Relaxed point defects in Cu2ZnIn2S5 (Cm)

Each is one defect in a periodic cell, named by the atoms that it adds and removes. Nearby atoms may have rearranged, and its site needn't be the most stable one. Unless it was free, the lattice is the bulk crystal's, which may come from another functional.

In in place of one S atom (Cu10In11S24Zn5, charge +3), relaxed in r2SCAN:
50
Lattice="-1.4808 -7.8206 5.2722 -8.6525 1.9552 -5.2724 2.9616 -3.9103 -10.5444" pbc="T T T"
In -4.615 -3.933 -12.617
In -0.836 -3.954 -11.533
S -3.121 -3.899 -10.644
Cu 2.862 -4.34 -10.233
S 0.751 -3.892 -9.616
Cu -3.441 -5.852 -9.499
Cu -3.462 -1.974 -9.468
S -5.603 -9.75 -8.802
S -5.623 -5.897 -8.799
S -5.644 -1.974 -8.829
Zn 0.349 -5.887 -8.348
S -1.924 -5.85 -7.764
S -1.917 -1.976 -7.761
S -1.909 -9.773 -7.723
In -6.093 -0.03 -7.37
In -6.165 -7.822 -7.277
In -6.141 -3.882 -7.339
S 1.717 -5.82 -6.512
In -2.325 -7.775 -6.247
In -2.3 -3.904 -6.222
In 1.58 -9.732 -5.964
S -4.614 -3.923 -5.369
S -4.594 0.02 -5.369
S -4.605 -7.845 -5.348
Cu 1.435 -3.925 -5.233
Cu 1.355 -7.331 -4.93
S -0.695 -3.915 -4.356
S -0.745 -7.832 -4.332
Cu -4.937 -1.945 -4.257
Cu -4.924 -5.884 -4.221
S -7.127 -5.918 -3.612
S -7.132 -1.93 -3.609
Zn -1.106 -1.973 -3.111
Zn -1.108 -9.778 -3.014
Zn -1.086 -5.806 -3.047
S -3.391 -5.878 -2.476
S -3.396 -1.959 -2.511
In -7.349 -3.936 -2.229
S 0.204 -9.799 -1.161
S 0.225 -5.878 -1.183
S 0.234 -1.975 -1.244
In -3.776 -7.854 -0.999
In -3.739 -3.909 -1.007
S -6.056 -3.887 -0.106
Cu -0.029 -7.83 -0.027
Cu -0.011 -3.911 -0.034
S -2.154 -7.839 0.9
S -2.145 -3.892 0.905
Cu -6.374 -5.833 1.04
Zn -2.828 -5.871 1.785

In in place of one S atom (Cu10In11S24Zn5, charge -1), loosely relaxed in r2SCAN:
50
Lattice="-1.4808 -7.8206 5.2722 -8.6525 1.9552 -5.2724 2.9616 -3.9103 -10.5444" pbc="T T T"
In -4.635 -3.964 -12.536
In -0.861 -3.81 -11.602
S -3.163 -3.991 -10.553
S 0.791 -3.914 -9.644
Cu -3.398 -1.978 -9.474
Cu -3.448 -5.924 -9.358
S -5.718 -9.813 -8.774
S -5.675 -5.938 -8.812
S -5.613 -2.011 -8.831
Zn 0.421 -5.807 -8.346
S -1.859 -5.782 -7.716
S -1.868 -1.941 -7.727
In -6.107 -0.041 -7.452
In -6.073 -3.961 -7.361
In -6.086 -7.839 -7.266
S 1.673 -9.785 -6.545
S 1.709 -5.912 -6.442
In -2.335 -7.958 -6.332
In -2.219 -3.899 -6.222
S -4.547 -3.914 -5.375
S -4.586 -0.082 -5.415
Cu 1.445 -11.705 -5.289
Cu 1.409 -7.875 -5.263
S -4.631 -7.779 -5.273
Cu -8.523 -5.927 -5.335
Cu 1.47 -3.968 -5.251
Cu -8.525 -1.941 -5.322
S -0.716 -7.828 -4.355
S -0.655 -3.949 -4.315
Cu -4.855 -5.821 -4.131
Cu -4.853 -2.002 -4.13
S -7.072 -5.853 -3.54
S -7.064 -1.944 -3.54
Zn -1.019 -9.792 -3.124
Zn -1.025 -5.92 -3.081
Zn -1.077 -2.023 -3.031
S -3.336 -5.902 -2.406
S -3.343 -2.1 -2.415
In -7.629 -3.892 -2.126
S 0.255 -9.853 -1.202
S 0.295 -5.881 -1.188
S 0.31 -1.929 -1.203
In -3.685 -7.845 -0.9
In -3.709 -3.969 -0.872
S -6.102 -3.9 -0.118
Cu -6.841 -5.917 0.551
S -1.977 -7.98 0.865
S -1.971 -3.789 0.86
Zn -2.252 -5.877 1.893
In -4.791 -5.893 2.215

In in place of one S atom (Cu10In11S24Zn5, charge -3), loosely relaxed in r2SCAN:
50
Lattice="-1.4808 -7.8206 5.2722 -8.6525 1.9552 -5.2724 2.9616 -3.9103 -10.5444" pbc="T T T"
In -4.613 -3.932 -12.567
S -6.769 -7.831 -11.676
In -0.808 -3.704 -11.555
S -3.162 -4.022 -10.566
Cu -7.165 -5.924 -10.449
S 0.774 -3.922 -9.544
Cu -3.4 -2 -9.496
Cu -3.391 -5.976 -9.404
S -5.631 -2.05 -8.881
S -5.827 -9.82 -8.841
S -5.602 -5.945 -8.74
Zn 0.419 -5.841 -8.323
S -1.855 -5.878 -7.703
S -1.864 -1.95 -7.732
In -6.174 -0.027 -7.567
In -6.076 -3.958 -7.35
In -6.019 -7.907 -7.262
S 1.727 -5.955 -6.428
In -2.104 -8.169 -6.317
In -2.215 -3.947 -6.278
S -4.691 -0.115 -5.593
S -4.532 -3.916 -5.38
Cu -8.551 -1.887 -5.358
S -4.539 -7.825 -5.3
Cu -8.636 -5.899 -5.322
Cu 1.441 -3.983 -5.296
S -0.679 -3.939 -4.334
S -0.627 -7.81 -4.234
Cu -4.835 -5.869 -4.184
Cu -4.84 -1.966 -4.184
S -7.066 -5.841 -3.618
S -7.062 -1.884 -3.613
Zn -0.998 -9.786 -3.055
Zn -1.038 -5.88 -3.051
Zn -1.144 -1.948 -3.123
S -3.34 -5.89 -2.418
S -3.379 -2.073 -2.418
In -7.534 -3.856 -2.188
S 0.252 -1.906 -1.29
S 0.304 -9.838 -1.164
S 0.297 -5.845 -1.17
In -3.754 -7.837 -0.897
In -3.708 -3.952 -0.857
S -6.103 -3.921 -0.194
Cu -0.143 -0.017 -0.052
Cu -6.821 -5.955 0.655
S -2.067 -7.899 0.866
S -1.963 -3.785 0.884
In -4.879 -5.98 2.13
Zn -2.459 -5.617 2.357

In in place of one S atom (Cu10In11S24Zn5, charge +2, atomic moments summing to 0.6 μB), loosely relaxed in r2SCAN:
50
Lattice="-1.4808 -7.8206 5.2722 -8.6525 1.9552 -5.2724 2.9616 -3.9103 -10.5444" pbc="T T T"
In -4.571 -3.959 -12.667
In -0.814 -3.96 -11.539
S -3.102 -3.9 -10.658
Cu -7.16 -1.969 -10.538
Cu 2.851 -4.344 -10.253
S 0.746 -3.923 -9.604
Cu -3.391 -5.867 -9.516
Cu -3.423 -1.968 -9.48
S -5.607 -9.749 -8.842
S -5.583 -5.898 -8.825
S -5.608 -1.973 -8.839
Zn 0.387 -5.917 -8.348
S -1.988 -9.784 -7.757
S -1.886 -5.863 -7.763
S -1.874 -1.967 -7.767
In -6.085 -3.892 -7.354
In -6.043 0.002 -7.405
In -6.127 -7.821 -7.313
S 1.767 -5.843 -6.521
In -2.295 -7.795 -6.256
In -2.243 -3.908 -6.238
In 1.517 -9.764 -6.145
S -4.576 -7.84 -5.371
S -4.549 -3.931 -5.388
S -4.544 0.005 -5.399
Cu -8.619 -5.864 -5.281
Cu -8.59 -1.959 -5.298
Cu 1.39 -7.378 -4.955
S -0.64 -3.9 -4.369
S -0.725 -7.816 -4.337
Cu -4.853 -1.962 -4.262
Cu -4.859 -5.879 -4.223
S -7.049 -5.885 -3.604
S -7.037 -1.951 -3.612
Zn -1.033 -5.804 -3.069
Zn -1.039 -1.944 -3.13
Zn -1.063 -9.777 -3.04
S -3.327 -5.87 -2.489
S -3.323 -1.96 -2.515
In -7.461 -3.921 -2.136
S 0.286 -1.976 -1.253
S 0.244 -9.785 -1.178
S 0.278 -5.873 -1.2
In -3.72 -7.834 -1
In -3.675 -3.912 -1.002
S -5.956 -3.892 -0.113
S -2.109 -7.798 0.904
S -2.085 -3.925 0.923
Cu -6.397 -5.846 0.975
Zn -2.83 -5.866 1.895

In in place of one S atom (Cu10In11S24Zn5, charge -2, atomic moments summing to 0.6 μB), loosely relaxed in r2SCAN:
50
Lattice="-1.4808 -7.8206 5.2722 -8.6525 1.9552 -5.2724 2.9616 -3.9103 -10.5444" pbc="T T T"
In -4.623 -3.936 -12.554
In -0.851 -3.759 -11.571
Cu 2.862 -3.892 -10.586
S -3.179 -4.004 -10.546
S 0.774 -3.937 -9.591
Cu -3.404 -1.985 -9.471
Cu -3.42 -5.954 -9.369
S -5.629 -2.029 -8.859
S -5.777 -9.812 -8.822
S -5.645 -5.951 -8.785
Zn 0.421 -5.855 -8.338
S -1.856 -5.825 -7.701
S -1.861 -1.936 -7.723
In -6.136 -0.034 -7.506
In -6.069 -3.965 -7.366
In -6.05 -7.88 -7.269
S 1.751 -9.785 -6.509
S 1.718 -5.936 -6.438
In -2.22 -8.042 -6.28
In -2.216 -3.914 -6.247
S -4.636 -0.106 -5.511
S -4.539 -3.918 -5.384
S -4.59 -7.801 -5.28
Cu -8.545 -5.907 -5.333
Cu 1.454 -3.977 -5.278
Cu -8.533 -1.899 -5.338
Cu 1.444 -7.886 -5.236
S -0.659 -7.809 -4.266
S -0.667 -3.935 -4.321
Cu -4.845 -5.841 -4.157
Cu -4.849 -1.991 -4.159
S -7.063 -5.842 -3.565
S -7.062 -1.912 -3.567
Zn -1.005 -9.801 -3.093
Zn -1.107 -1.974 -3.075
Zn -1.026 -5.886 -3.046
S -3.338 -5.892 -2.411
S -3.357 -2.079 -2.426
In -7.595 -3.87 -2.145
S 0.284 -9.844 -1.186
S 0.31 -5.852 -1.171
S 0.283 -1.909 -1.248
In -3.724 -7.832 -0.895
In -3.715 -3.95 -0.872
S -6.106 -3.904 -0.162
Cu -6.807 -5.94 0.621
S -1.997 -7.933 0.851
S -1.972 -3.813 0.858
Zn -2.357 -5.854 2.033
In -4.852 -5.911 2.215

In in place of one Cu atom (Cu9In11S25Zn5, charge +2), relaxed in r2SCAN:
50
Lattice="-1.4808 -7.8206 5.2722 -8.6525 1.9552 -5.2724 2.9616 -3.9103 -10.5444" pbc="T T T"
In -4.657 -4 -12.552
In -0.86 -3.918 -11.599
S -3.098 -3.911 -10.619
S 0.673 -3.913 -9.589
Cu -3.429 -5.871 -9.466
Cu -3.43 -1.963 -9.463
S -5.618 -5.859 -8.815
S -5.627 -1.986 -8.85
S -5.522 -9.772 -8.677
Zn 0.388 -5.955 -8.299
S -1.871 -9.756 -7.747
S -1.895 -5.866 -7.742
S -1.89 -1.959 -7.74
In -5.965 -0.026 -7.421
In -6.129 -7.716 -7.274
In -6.118 -3.905 -7.35
S 1.783 -9.621 -6.55
S 1.708 -5.849 -6.447
In -2.271 -7.806 -6.217
In -2.276 -3.912 -6.226
S -4.583 -3.908 -5.376
S -4.555 0.005 -5.376
S -4.571 -7.83 -5.35
Cu 1.457 -3.911 -5.26
Cu 1.46 -7.755 -5.21
Cu -8.657 -2.029 -5.238
S -0.666 -3.924 -4.359
S -0.669 -7.812 -4.346
Cu -4.894 -5.863 -4.211
Cu -4.886 -1.956 -4.22
S -7.103 -5.877 -3.595
S -7.083 -1.934 -3.568
Zn -1.085 -1.976 -3.168
Zn -1.053 -5.859 -3.077
Zn -1.082 -9.693 -3.034
S -3.36 -5.87 -2.479
S -3.353 -1.974 -2.485
In -7.458 -3.916 -2.155
S 0.308 -2.103 -1.283
S 0.231 -9.793 -1.177
S 0.245 -5.882 -1.193
In -3.72 -7.818 -0.966
In -3.732 -3.931 -0.971
S -6.047 -3.891 -0.111
Cu -0.013 -7.835 -0.02
In -10.111 -5.865 -0.019
S -2.131 -7.826 0.925
S -2.135 -3.908 0.912
Cu -6.323 -5.852 1.031
Zn -2.567 -5.87 2.108

In in place of one Zn atom (Cu10In11S25Zn4, charge +1), loosely relaxed in r2SCAN:
50
Lattice="-1.4808 -7.8206 5.2722 -8.6525 1.9552 -5.2724 2.9616 -3.9103 -10.5444" pbc="T T T"
Cu -5.692 -1.973 -15.789
In -4.641 -3.914 -12.63
S -6.838 -7.811 -11.64
In -0.821 -3.949 -11.461
S -3.124 -3.922 -10.634
Cu -7.169 -5.834 -10.504
S 0.819 -3.89 -9.63
Cu -3.429 -5.873 -9.459
Cu -3.444 -1.964 -9.481
S -5.631 -9.781 -8.813
S -5.618 -5.867 -8.802
S -5.633 -1.96 -8.824
Zn 0.422 -5.803 -8.328
S -1.879 -1.979 -7.773
S -1.972 -9.771 -7.714
S -1.878 -5.868 -7.739
In -6.118 -7.823 -7.357
In -6.113 -3.906 -7.356
In -6.113 -0.005 -7.381
S 1.726 -5.869 -6.461
In -2.292 -7.776 -6.18
In -2.268 -3.907 -6.229
S -4.6 -7.819 -5.359
S -4.576 -3.9 -5.372
S -4.579 0.014 -5.386
Cu -8.619 -5.875 -5.306
Cu 1.478 -3.921 -5.271
Cu -8.621 -1.932 -5.297
S -0.658 -3.928 -4.358
S -0.655 -7.826 -4.347
Cu -4.911 -5.857 -4.211
Cu -4.913 -1.945 -4.22
S -7.109 -5.863 -3.559
S -7.104 -1.946 -3.556
Zn -1.044 -9.773 -3.074
Zn -1.026 -5.871 -3.087
Zn -1.048 -2.013 -3.081
S -3.348 -5.865 -2.493
S -3.358 -1.928 -2.5
In -7.516 -3.907 -2.103
S 0.251 -9.792 -1.19
S 0.247 -5.854 -1.185
S 0.253 -1.93 -1.207
In -3.785 -7.843 -1.034
In -3.756 -3.899 -1.023
S -6.031 -3.904 -0.092
S -2.124 -7.897 0.839
S -2.118 -3.819 0.858
Cu -6.418 -5.863 1.037
In -2.515 -5.868 2.19

In in place of one Zn atom (Cu10In11S25Zn4, charge -1), relaxed in r2SCAN:
50
Lattice="-1.4808 -7.8206 5.2722 -8.6525 1.9552 -5.2724 2.9616 -3.9103 -10.5444" pbc="T T T"
In -4.646 -3.914 -12.64
In -0.824 -4.042 -11.47
S -3.135 -3.9 -10.621
Cu -7.166 -1.909 -10.505
S 0.783 -3.772 -9.626
Cu -3.429 -5.86 -9.451
Cu -3.399 -1.931 -9.448
S -5.731 -9.801 -8.887
S -5.658 -5.868 -8.858
S -5.612 -1.929 -8.808
Zn 0.471 -5.638 -8.259
S -1.872 -5.832 -7.721
S -1.907 -1.845 -7.69
S -2.11 -9.816 -7.633
In -6.12 -7.847 -7.434
In -6.132 -3.904 -7.393
In -6.05 0.026 -7.342
S 1.613 -9.771 -6.656
S 1.759 -5.824 -6.384
In -2.293 -7.795 -6.191
In -2.254 -3.835 -6.237
Cu 1.486 -7.882 -5.37
S -4.63 -7.818 -5.419
S -4.582 -3.869 -5.424
Cu -8.545 -5.909 -5.273
Cu -8.52 -1.953 -5.265
S -4.559 -0.025 -5.329
S -0.627 -7.823 -4.385
S -0.651 -3.989 -4.359
Cu -4.891 -5.84 -4.322
Cu -4.813 -1.977 -4.114
S -7.048 -5.84 -3.524
S -7.03 -1.962 -3.508
Zn -1.116 -9.693 -3.064
Zn -1.037 -5.914 -3.099
Zn -1.077 -2.149 -2.972
S -3.335 -5.892 -2.662
S -3.364 -2.134 -2.336
In -7.628 -3.901 -2.071
S 0.274 -9.789 -1.232
S 0.244 -5.869 -1.172
S 0.327 -1.943 -1.176
In -3.679 -7.597 -0.818
In -3.708 -4.257 -0.702
S -6.135 -3.91 -0.072
S -1.976 -8.213 0.909
S -1.904 -3.457 0.928
Cu -6.49 -5.891 1.063
In -2.763 -5.834 1.656
Cu -1.56 -7.759 5.158

Zn in place of one Cu atom (Cu19In20S50Zn11, charge +1), relaxed in r2SCAN:
100
Lattice="-11.6141 1.9552 5.272 -2.9616 -7.8206 10.5444 7.1717 5.8655 10.5446" pbc="T T T"
S -1.243 -1.945 4.089
S -1.246 1.951 4.086
In -5.211 0.001 4.322
S -7.533 -0.005 5.17
S 2.597 1.944 5.166
Cu -1.497 0.003 5.282
S -3.631 -0.001 6.207
Cu -7.859 1.956 6.319
S 0.06 0 6.997
S -10.061 1.955 7.031
Zn -4.001 -1.957 7.467
Zn -4.007 1.962 7.464
S -6.319 -1.952 8.071
S -6.329 1.958 8.069
S 3.807 3.899 8.068
In -0.436 1.956 8.449
In -0.425 -1.946 8.462
In -10.568 -0.049 8.483
S -2.697 -5.844 9.324
S -2.713 -1.965 9.361
S -2.719 1.952 9.359
In -6.717 -3.899 9.584
In -6.7 0.003 9.584
In 3.412 1.941 9.587
In -6.701 3.914 9.581
S -9.027 -3.907 10.436
S 1.114 -1.956 10.441
S -9.018 0.006 10.44
S 1.104 1.957 10.437
Cu -2.97 -0.006 10.544
Cu -2.974 3.908 10.538
Cu -2.976 -3.903 10.565
S -5.115 -3.908 11.464
S -5.109 0 11.467
S -5.11 3.907 11.471
S 4.991 5.861 11.46
Cu -9.361 -1.952 11.608
Cu 0.78 0.001 11.605
Cu -9.357 1.953 11.62
Cu 0.777 3.908 11.611
S -1.413 -3.904 12.268
S -11.562 -1.947 12.264
S -1.417 -0.001 12.263
S -1.424 3.901 12.262
Zn -5.5 -5.834 12.743
Zn -5.489 -1.945 12.735
Zn -5.483 1.949 12.739
Zn -5.516 5.863 12.696
Zn 4.632 3.871 12.752
S -7.806 -5.868 13.343
S -7.807 -1.956 13.339
S 2.327 0.004 13.341
S -7.799 1.951 13.345
S 2.327 3.912 13.348
In -11.976 -3.908 13.705
In -1.916 -1.942 13.727
In -1.909 1.942 13.727
In -1.845 5.858 13.705
In -1.918 -5.816 13.756
S -4.199 -1.954 14.63
S -4.193 1.961 14.633
S -4.179 5.834 14.599
In 1.935 -1.954 14.843
In -8.169 -3.904 14.857
In -8.186 -0.004 14.86
In 1.942 1.949 14.859
S -10.491 -3.906 15.711
S -0.369 -1.956 15.708
S -0.368 1.958 15.71
Cu -4.453 -3.91 15.818
Cu -4.457 0.002 15.817
Cu 5.676 1.959 15.813
Cu -4.457 3.893 15.84
S -6.589 -3.911 16.744
S -6.594 0 16.742
S 3.541 1.951 16.742
S -6.597 3.907 16.738
Cu -0.699 -3.914 16.871
Cu -10.829 -1.953 16.883
Cu -0.702 0.002 16.875
Cu -0.698 3.905 16.885
S -2.895 -3.915 17.536
S -2.897 -0.006 17.535
S -2.894 3.901 17.543
Zn -6.961 -1.954 18.008
Zn 3.144 -0.013 17.96
Zn -6.974 1.95 18.009
S -9.279 -1.956 18.615
S 0.85 0.008 18.611
In -3.398 -1.962 18.983
In -3.396 1.936 18.995
S -5.673 -1.957 19.903
S -5.678 1.963 19.9
In 0.423 -1.955 20.082
S -1.855 -1.957 20.983
Cu -5.933 0.002 21.071
S -8.071 -0.008 21.999
Cu -2.179 0.002 22.147
S -4.383 -0.002 22.794
Zn -7.399 -0.004 26.338

Cu in place of one Zn atom (Cu21In20S50Zn9, charge -1), relaxed in r2SCAN:
100
Lattice="-11.6141 1.9552 5.272 -2.9616 -7.8206 10.5444 7.1717 5.8655 10.5446" pbc="T T T"
S -1.228 -1.951 4.084
S -1.235 1.96 4.09
In -5.183 -0.001 4.359
S -7.527 0.004 5.17
S 2.601 1.96 5.167
Cu -1.492 -3.905 5.274
Cu -1.508 0.002 5.285
S -3.621 0.02 6.225
Cu -7.865 1.952 6.356
S 0.067 0.011 6.999
S -10.075 1.957 6.998
Zn -4 -1.921 7.438
Cu -4.009 1.938 7.455
S -6.279 1.953 8.046
S -6.32 -1.948 8.075
S 3.813 3.913 8.078
In -0.436 -1.938 8.447
In -10.553 0.002 8.457
In -0.506 1.955 8.461
S -2.706 -5.865 9.357
S -2.717 -1.958 9.355
S -2.754 1.961 9.351
In -6.702 -3.892 9.588
In -6.699 0.047 9.557
In 3.416 1.953 9.588
In -6.698 3.865 9.554
S -9.02 -3.913 10.441
S 1.115 -1.957 10.432
S -9.015 -0.003 10.438
S 1.106 1.957 10.425
Cu -2.972 -3.91 10.547
Cu -2.964 0.016 10.528
Cu -2.968 3.902 10.535
Cu 7.16 5.867 10.547
S -5.113 -3.911 11.475
S -5.112 0.002 11.459
S -5.117 3.913 11.463
S 5.019 5.868 11.476
Cu -9.356 -1.955 11.61
Cu 0.786 0.002 11.601
Cu -9.351 1.956 11.609
Cu 0.78 3.908 11.607
S -1.416 -3.911 12.273
S -11.553 -1.951 12.272
S -1.414 -0.004 12.262
S -1.418 3.917 12.268
Zn -5.505 -5.86 12.75
Zn -5.492 -1.94 12.729
Zn -5.475 1.956 12.726
Zn 4.645 3.907 12.742
Zn -5.487 5.859 12.732
S -7.805 -1.956 13.343
S 2.328 -0.003 13.35
S -7.796 1.958 13.345
S 2.328 3.911 13.343
S -7.812 -5.864 13.364
In -1.91 -5.867 13.735
In -12.023 -3.905 13.734
In -1.907 -1.951 13.724
In -1.901 1.954 13.712
In -1.891 5.865 13.736
S -4.194 -1.953 14.624
S -4.185 1.956 14.626
S -4.19 5.87 14.626
In -8.143 -3.907 14.905
In 1.952 -1.972 14.855
In -8.183 -0.004 14.852
In 1.951 1.962 14.855
S -10.489 -3.917 15.712
S -0.362 -1.955 15.712
S -0.365 1.954 15.705
Cu -4.478 -3.902 15.831
Cu -4.453 0.001 15.816
Cu -4.446 3.911 15.811
S -6.596 0.005 16.741
S 3.539 1.95 16.742
S -6.588 3.911 16.737
S -6.586 -3.945 16.775
Cu -0.7 -3.911 16.884
Cu -10.83 -1.96 16.882
Cu -0.696 0.001 16.885
Cu -0.696 3.91 16.88
S -2.896 -3.92 17.543
S -2.897 -0.003 17.543
S -2.896 3.908 17.54
Zn -6.954 -1.994 17.974
Zn 3.174 0.002 18.008
Zn -6.973 1.957 18.006
S -9.277 -1.963 18.617
S 0.854 0.005 18.627
In -3.399 -1.971 18.99
In -3.386 1.953 18.996
S -5.679 -1.949 19.897
S -5.674 1.961 19.899
In 0.462 -1.954 20.137
S -1.854 -1.953 20.98
Cu -5.929 0.002 21.084
S -8.07 -0.001 22.016
Cu -2.179 -0.004 22.164
S -4.382 0.002 22.815

One Cu vacancy (Cu19In20S50Zn10, charge -1), relaxed in r2SCAN:
99
Lattice="-11.6141 1.9552 5.272 -2.9616 -7.8206 10.5444 7.1717 5.8655 10.5446" pbc="T T T"
S -1.216 -1.962 4.091
S -1.214 1.96 4.091
In -5.267 0.007 4.334
S -7.539 0.02 5.197
S 2.604 1.957 5.159
Cu -1.485 -0.002 5.271
Cu -11.598 1.95 5.3
S -3.627 0.003 6.195
S 0.073 -0.005 6.996
S -10.024 1.953 6.983
Zn -4 -1.943 7.465
Zn -4.027 1.954 7.485
S -6.319 -1.953 8.076
S -6.316 1.953 8.052
S 3.816 3.912 8.077
In -0.419 -1.965 8.449
In -10.547 0.047 8.428
In -0.42 1.948 8.45
S -2.698 -5.871 9.359
S -2.703 -1.957 9.361
S -2.696 1.955 9.363
In -6.701 -3.895 9.594
In -6.698 0.039 9.562
In 3.438 1.953 9.588
In -6.697 3.869 9.561
S -9.016 -3.918 10.446
S 1.117 -1.943 10.441
S -9.009 -0.013 10.434
S 1.123 1.963 10.44
Cu -2.962 -3.918 10.55
Cu -2.968 -0.002 10.551
Cu -2.974 3.909 10.551
S -5.105 -3.914 11.476
S -5.113 -0.006 11.469
S -5.118 3.907 11.469
S 5.029 5.864 11.471
Cu -9.354 -1.962 11.619
Cu 0.783 0.007 11.611
Cu -9.341 1.95 11.599
Cu 0.781 3.912 11.625
S -1.409 -3.914 12.276
S -11.554 -1.967 12.274
S -1.415 -0.004 12.278
S -1.421 3.919 12.276
Zn -5.476 -5.87 12.749
Zn -5.486 -1.954 12.739
Zn -5.474 1.949 12.736
Zn 4.66 3.914 12.748
Zn -5.476 5.859 12.74
S -7.796 1.953 13.348
S -7.79 -5.864 13.357
S -7.796 -1.962 13.351
S 2.33 0 13.354
S 2.343 3.916 13.354
In -1.897 -5.916 13.696
In -1.904 -1.971 13.725
In -1.898 1.963 13.725
In -11.994 -3.914 13.778
In -1.863 5.87 13.777
S -4.189 -1.953 14.634
S -4.184 1.955 14.634
S -4.183 5.869 14.627
In -8.233 -3.914 14.878
In 1.954 -1.967 14.862
In -8.186 -0.01 14.855
In 1.949 1.966 14.862
S -10.503 -3.93 15.746
S -0.361 -1.954 15.714
S -0.364 1.944 15.715
Cu -4.447 -3.911 15.823
Cu -4.452 0.001 15.823
Cu 5.684 1.95 15.822
Cu -4.439 3.914 15.82
S -6.59 -3.919 16.739
S -6.596 -0.001 16.745
S 3.542 1.957 16.746
S -6.584 3.91 16.746
Cu -0.691 -3.914 16.878
Cu -10.824 -1.963 16.868
Cu -0.698 -0.004 16.893
Cu -0.691 3.919 16.866
S -2.889 -3.911 17.545
S -2.89 3.911 17.55
S -2.899 0.004 17.552
Zn -6.962 -1.971 18.006
Zn 3.182 0 18.017
Zn -6.97 1.957 18.013
S -9.278 -1.956 18.62
S 0.858 0.004 18.628
In -3.386 -1.958 19.002
In -3.384 1.971 19.004
S -5.671 -1.958 19.904
S -5.673 1.951 19.905
In 0.469 -1.954 20.142
S -1.848 -1.955 20.988
Cu -5.926 -0.005 21.097
S -8.07 -0.002 22.018
Cu -2.182 -0.006 22.173
S -4.384 -0.001 22.828
